Relaxed structures: Fd-3m Ge(110) on Fm-3m ThO2(110)

1 cell of Ge(110) on 1 of ThO2(110), with [1-10] along [1-10]; the film is strained by −1.2% and −1.2% in the plane and +0.9% along its normal. The learned potential PET-MAD placed the film on the substrate, for up to three pairs of terminations. DFT then relaxed up to 6 Å on each side of the interface, with the rest of the substrate held and the rest of the film rigid, and the same atoms of each slab alone.

The interface (Ge22H2O20Th10), relaxed in r2SCAN+rVV10:
54
Lattice="3.9524 0 0 0 5.5896 0 0 0 56" pbc="T T F"
O 0 1.472 7.378
O 0 4.104 7.381
Th 1.982 2.789 7.484
Th 0.002 5.585 9.155
O 1.979 1.411 9.28
O 1.977 4.168 9.281
O 3.951 1.395 11.254
Th 1.978 2.793 11.274
O 3.952 4.188 11.253
Th 0 0 13.224
O 1.976 1.397 13.224
O 1.976 4.192 13.224
O 0 1.397 15.2
Th 1.976 2.795 15.2
O 0 4.192 15.2
Th 0 0 17.176
O 1.976 1.397 17.176
O 1.976 4.192 17.176
O 0 1.397 19.152
Th 1.976 2.795 19.152
O 0 4.192 19.152
Th 0 0.004 21.116
O 1.976 1.404 21.121
O 1.976 4.196 21.138
O 3.952 1.432 23.03
Th 1.976 2.766 23.13
O 0 4.212 23.159
O 1.976 1.195 24.758
Th 3.952 0.061 24.993
O 1.975 4.218 25.377
Ge 3.952 2.227 27.154
Ge 1.975 3.608 27.225
Ge 1.975 5.237 29.128
Ge 3.952 1.056 29.263
Ge 3.951 2.441 31.246
Ge 1.975 3.85 31.177
Ge 3.95 1.045 33.227
Ge 1.974 5.221 33.227
Ge 3.95 2.426 35.246
Ge 1.974 3.84 35.246
Ge 3.95 1.045 37.264
Ge 1.974 5.221 37.264
Ge 3.95 2.426 39.283
Ge 1.974 3.84 39.283
Ge 3.95 1.045 41.302
Ge 1.974 5.221 41.302
Ge 0 2.425 43.318
Ge 1.976 3.84 43.317
Ge 0.001 1.049 45.336
Ge 1.977 5.218 45.335
Ge 0.001 2.442 47.333
Ge 1.977 3.829 47.333
H 0.004 1.506 48.555
H 1.98 4.763 48.557

The strained slab of Fd-3m Ge(110) alone (Ge22H2), relaxed in r2SCAN+rVV10:
24
Lattice="3.9524 0 0 0 5.5896 0 0 0 35.84" pbc="T T F"
Ge 3.94 2.13 7.052
Ge 1.964 3.372 7.841
Ge 3.942 1.062 9.36
Ge 1.966 5.206 9.424
Ge 3.943 2.397 11.428
Ge 1.967 3.819 11.464
Ge 3.945 1.036 13.469
Ge 1.968 5.211 13.469
Ge 3.944 2.416 15.488
Ge 1.968 3.831 15.488
Ge 3.945 1.036 17.506
Ge 1.968 5.211 17.506
Ge 3.944 2.416 19.525
Ge 1.968 3.831 19.525
Ge 3.945 1.036 21.543
Ge 1.968 5.211 21.543
Ge 3.946 2.415 23.56
Ge 1.971 3.83 23.559
Ge 3.948 1.039 25.578
Ge 1.971 5.209 25.576
Ge 3.947 2.432 27.575
Ge 1.971 3.82 27.574
H 3.951 1.496 28.797
H 1.974 4.754 28.799
